Relaxed structures: Im-3m Na(110) on C2/m Zn2V2O7(111)

7 cells of Na(110) on 2 of Zn2V2O7(111), with [3-3-1] along [10-1]; the film is strained by −0.4% and −4.2% in the plane and +1.9% along its normal. The learned potential PET-MAD placed the film on the substrate, for up to three pairs of terminations. DFT then relaxed up to 6 Å on each side of the interface, with the rest of the substrate held and the rest of the film rigid, and the same atoms of each slab alone.

The interface (Na28O84V24Zn24), relaxed in r2SCAN+rVV10:
160
Lattice="4.6361 7.7635 0 -6.005 7.7635 0 0 0 43.2" pbc="T T F"
O 0.756 4.561 7.059
O 0.072 12.324 7.059
O -4.27 9.277 8.373
O 1.05 9.277 8.373
O -1.241 3.23 8.539
V 0.071 4.43 8.48
O -1.926 10.993 8.539
V -0.613 12.194 8.48
O -0.83 5.934 8.769
Zn -5.313 7.734 8.822
Zn 0.007 7.734 8.822
O -1.514 13.698 8.769
O -1.79 8.335 8.96
O 3.53 8.335 8.96
V -2.819 9.609 9.171
V 2.502 9.609 9.171
Zn -2.547 5.769 9.623
Zn 2.774 5.769 9.623
O 1.369 4.319 9.673
O 0.685 12.082 9.673
O -3.888 7.126 10.113
O 1.432 7.126 10.113
O -3.087 9.799 10.896
O 2.233 9.799 10.896
O -2.122 5.109 11.444
O -2.806 12.873 11.444
Zn 1.691 3.466 11.488
Zn 1.006 11.23 11.488
O 0.4 0.819 11.732
V -4.359 7.49 11.741
V 0.961 7.49 11.741
O -0.285 8.582 11.732
O 0.294 5.975 12.28
O -0.39 13.738 12.28
O -0.017 3.434 12.451
O -0.701 11.198 12.451
Zn -1.18 1.677 12.618
Zn -1.864 9.441 12.618
V -1 4.858 12.666
V -1.685 12.621 12.666
O -3.105 7.767 12.871
O 2.216 7.767 12.871
O -2.422 3.301 13.245
O -3.106 11.065 13.245
O -1.51 5.578 14.192
O -2.194 13.341 14.192
O -0.827 1.112 14.566
O -1.511 8.875 14.566
Zn -2.86 7.062 14.716
Zn 2.46 7.062 14.716
V -2.902 3.777 14.863
V -3.587 11.541 14.863
O 1.359 5.101 14.982
O 0.674 12.865 14.982
O 1.401 2.429 15.311
O 0.717 10.192 15.311
O -4.562 7.52 15.64
O 0.759 7.52 15.64
V 0.384 1.081 15.759
V -0.3 8.844 15.759
Zn -0.343 5.559 15.906
Zn -1.027 13.322 15.906
O -1.691 3.746 16.055
O -2.376 11.509 16.055
O -1.693 7.043 16.429
O 3.628 7.043 16.429
O -0.097 1.557 17.377
O -0.781 9.32 17.377
O -0.098 4.854 17.751
O -0.783 12.618 17.751
Zn -1.447 3.041 17.9
Zn -2.131 10.805 17.9
V -2.174 7.52 18.047
V 3.147 7.52 18.047
O -3.233 8.844 18.166
O 2.088 8.844 18.166
O -3.191 6.171 18.495
O 2.13 6.171 18.495
O -3.833 11.262 18.824
O 1.488 11.262 18.824
V 1.113 4.823 18.944
V 0.428 12.586 18.944
Zn -4.934 9.301 19.091
Zn 0.386 9.301 19.091
O -0.963 7.488 19.24
O 4.358 7.488 19.24
O -0.28 3.022 19.614
O -0.964 10.786 19.614
O 0.632 5.299 20.561
O -0.053 13.062 20.561
O -4.574 8.58 20.94
O 0.685 8.528 20.98
Zn -0.618 6.781 21.077
Zn -1.328 14.591 21.085
V -0.745 3.439 21.246
V -1.301 11.323 21.25
O -2.475 12.509 21.343
O -1.81 4.732 21.457
O 2.936 9.83 21.814
O -2.21 9.902 21.823
O 2.946 7.144 22.015
O -2.355 7.187 21.968
V -3.309 8.59 22.08
Zn -3.486 5.348 22.182
V 1.903 8.473 22.17
O 0.561 3.461 22.349
Zn 1.831 5.201 22.254
O 0.005 11.398 22.46
O -4.887 6.593 22.917
O 0.459 6.567 22.911
O -3.89 8.908 23.733
O 1.34 8.787 23.848
O 2.347 4.25 24.038
Zn 0.881 2.806 24.117
Zn 0.022 10.422 24.089
V -0.129 7.247 24.419
V -5.296 7.415 24.404
O -0.217 1.164 24.602
O -1.57 6.061 24.656
O -1.026 8.783 24.702
O 1.68 11.316 24.97
O -2.094 14.138 24.978
V -2.574 12.497 25.268
Zn 2.626 9.303 25.374
Zn -2.789 9.411 25.372
O -1.174 11.494 25.377
V -1.677 4.55 25.523
O -0.186 3.712 25.561
O -4.334 7.177 25.777
O 0.643 6.963 25.892
Na 0.254 12.776 26.557
Na 0.587 1.496 26.837
O 2.727 4.804 26.814
Na -2.286 7.19 26.797
Na 0.196 9.146 26.853
Na 2.713 7.036 26.966
O -2.034 5.012 27.14
Na 0.54 5.053 27.253
Na -2.548 10.81 27.918
Na -2.373 4.741 29.395
Na 3.119 9.232 29.961
Na -3.552 8.098 30.298
Na -1.783 13.666 30.258
Na 0.27 7.074 30.382
Na -0.528 10.419 30.525
Na 1.284 3.684 30.576
Na 0.495 0.944 33.203
Na -0.558 4.271 33.203
Na 2.286 6.489 33.203
Na -1.612 7.598 33.203
Na 1.233 9.816 33.203
Na -2.665 10.925 33.203
Na 0.179 13.143 33.203
Na 1.392 3.721 36.157
Na -2.506 4.83 36.157
Na 0.339 7.048 36.157
Na -3.56 8.157 36.157
Na 3.183 9.266 36.157
Na -0.715 10.375 36.157
Na -1.768 13.702 36.157

The strained slab of Im-3m Na(110) alone (Na28), relaxed in r2SCAN+rVV10:
28
Lattice="4.6361 7.7635 0 -6.005 7.7635 0 0 0 22.4" pbc="T T F"
Na 0.484 0.979 6.717
Na -0.57 4.306 6.726
Na 2.276 6.526 6.726
Na -1.623 7.632 6.724
Na 1.22 9.854 6.722
Na -2.675 10.962 6.732
Na 0.168 13.18 6.732
Na 1.37 3.724 9.761
Na -2.524 4.835 9.763
Na 0.323 7.048 9.759
Na -3.58 8.164 9.757
Na 3.166 9.266 9.756
Na -0.729 10.372 9.762
Na -1.785 13.699 9.762
Na 0.478 0.954 12.689
Na -0.576 4.281 12.689
Na 2.269 6.499 12.689
Na -1.629 7.608 12.689
Na 1.216 9.826 12.689
Na -2.683 10.935 12.689
Na 0.162 13.154 12.689
Na 1.375 3.731 15.644
Na -2.524 4.84 15.644
Na 0.321 7.058 15.644
Na -3.577 8.167 15.644
Na 3.166 9.276 15.644
Na -0.732 10.385 15.644
Na -1.786 13.712 15.644

The interface (Na28O84V24Zn24), relaxed in r2SCAN+rVV10:
160
Lattice="4.6361 7.7635 0 -6.005 7.7635 0 0 0 43.2" pbc="T T F"
O 0.587 5.953 7.314
O -0.097 13.717 7.314
O -0.864 3.289 7.851
O -3.741 9.287 7.868
O 1.58 9.287 7.868
O -1.549 11.052 7.851
Zn -4.879 7.745 8.097
Zn 0.442 7.745 8.097
V 0.058 4.717 8.356
V -0.626 12.48 8.356
O -1.298 8.37 8.576
O 4.023 8.37 8.576
V -2.346 9.669 8.707
V 2.975 9.669 8.707
O 1.424 4.205 9.282
O 0.74 11.968 9.282
O -0.953 5.544 9.378
O -1.637 13.307 9.378
Zn -2.791 5.826 9.551
Zn 2.53 5.826 9.551
O -3.88 7.365 9.839
O 1.441 7.365 9.839
O -2.679 9.981 10.406
O 2.641 9.981 10.406
Zn 1.708 3.328 11.153
Zn 1.024 11.092 11.153
O -2.625 5.199 11.403
O 2.696 5.199 11.403
V -4.383 7.784 11.448
V 0.938 7.784 11.448
O 0.761 1.49 11.502
O 0.076 9.254 11.502
O -0.23 6.61 11.881
O -0.915 14.374 11.881
O -0.068 3.882 12.005
O -0.753 11.646 12.005
Zn -1.074 1.879 12.311
V -1.165 5.142 12.262
Zn -1.758 9.642 12.311
V -1.849 12.905 12.262
O -3.105 7.767 12.567
O 2.216 7.767 12.567
O -2.422 3.301 12.941
O -3.106 11.065 12.941
O -1.51 5.578 13.888
O -2.194 13.341 13.888
O -0.827 1.112 14.262
O -1.511 8.875 14.262
Zn -2.86 7.062 14.411
Zn 2.46 7.062 14.411
V -2.902 3.777 14.559
V -3.587 11.541 14.559
O 1.359 5.101 14.678
O 0.674 12.865 14.678
O 1.401 2.429 15.007
O 0.717 10.192 15.007
O -4.562 7.52 15.336
O 0.759 7.52 15.336
V 0.384 1.081 15.455
V -0.3 8.844 15.455
Zn -0.343 5.559 15.602
Zn -1.027 13.322 15.602
O -1.691 3.746 15.751
O -2.376 11.509 15.751
O -1.693 7.043 16.125
O 3.628 7.043 16.125
O -0.097 1.557 17.073
O -0.781 9.32 17.073
O -0.098 4.854 17.447
O -0.783 12.618 17.447
Zn -1.447 3.041 17.596
Zn -2.131 10.805 17.596
V -2.174 7.52 17.743
V 3.147 7.52 17.743
O -3.233 8.844 17.862
O 2.088 8.844 17.862
O -3.191 6.171 18.191
O 2.13 6.171 18.191
O -3.833 11.262 18.52
O 1.488 11.262 18.52
V 1.113 4.823 18.639
V 0.428 12.586 18.639
Zn -4.934 9.301 18.787
Zn 0.386 9.301 18.787
O -0.963 7.488 18.936
O 4.358 7.488 18.936
O -0.28 3.022 19.31
O -0.964 10.786 19.31
O 0.632 5.299 20.257
O -0.053 13.062 20.257
O -4.492 8.425 20.572
O 0.774 8.423 20.602
Zn -1.25 14.61 20.786
V -0.732 3.739 20.852
Zn -0.627 6.898 20.86
V -1.396 11.485 20.862
O -1.758 5.153 21.099
O -2.449 12.857 21.056
O -1.957 2.534 21.385
O -2.635 10.299 21.407
V 2.017 8.745 21.741
O 3.273 7.657 21.795
V -3.388 8.814 21.806
Zn 1.856 5.047 21.942
O -0.139 11.28 22.047
O 0.493 3.486 22.076
Zn -3.413 5.034 22.064
O -2.035 7.779 22.121
O -4.646 6.498 22.639
O 0.622 6.422 22.709
O 1.393 8.88 23.401
O -4.054 9.049 23.459
Zn 0.372 10.479 23.705
Zn 0.847 2.86 23.836
O 2.407 4.252 23.881
O -2.869 4.138 23.989
Zn -2.192 8.42 24.134
V -4.902 6.832 24.299
V 0.39 6.588 24.396
O -1.366 10.282 24.576
Zn 2.768 8.52 24.729
O -0.49 5.196 24.945
V -2.256 11.774 24.926
O -0.981 13.033 24.939
O 4.508 7.873 25.005
V -1.547 3.568 25.054
O -0.661 7.787 25.064
O -3.464 7.169 25.234
O 1.792 6.812 25.429
O 0.079 2.839 25.612
O 2.113 10.066 25.906
Na -4.414 9.019 26.273
Na 0.502 11.886 26.339
Na 1.112 4.665 26.526
Na -1.86 6.359 26.499
O -2.762 11.744 26.554
Na 3.734 6.41 26.666
Na 0.585 8.583 26.774
Na -1.07 2.255 27.618
Na -2.463 11.37 28.809
Na -4.385 6.015 29.815
Na -0.464 4.912 30.017
Na 2.433 7.068 30.041
Na -1.501 8.207 29.994
Na 1.231 10.479 30.124
Na 0.797 1.565 30.235
Na -1.326 2.098 32.89
Na 1.519 4.316 32.89
Na -2.379 5.425 32.89
Na 0.465 7.644 32.89
Na -3.433 8.752 32.89
Na -0.588 10.971 32.89
Na -1.641 14.298 32.89
Na 0.624 1.548 35.844
Na -0.429 4.875 35.844
Na -4.327 5.984 35.844
Na 2.416 7.093 35.844
Na -1.482 8.202 35.844
Na 1.362 10.42 35.844
Na -2.536 11.529 35.844
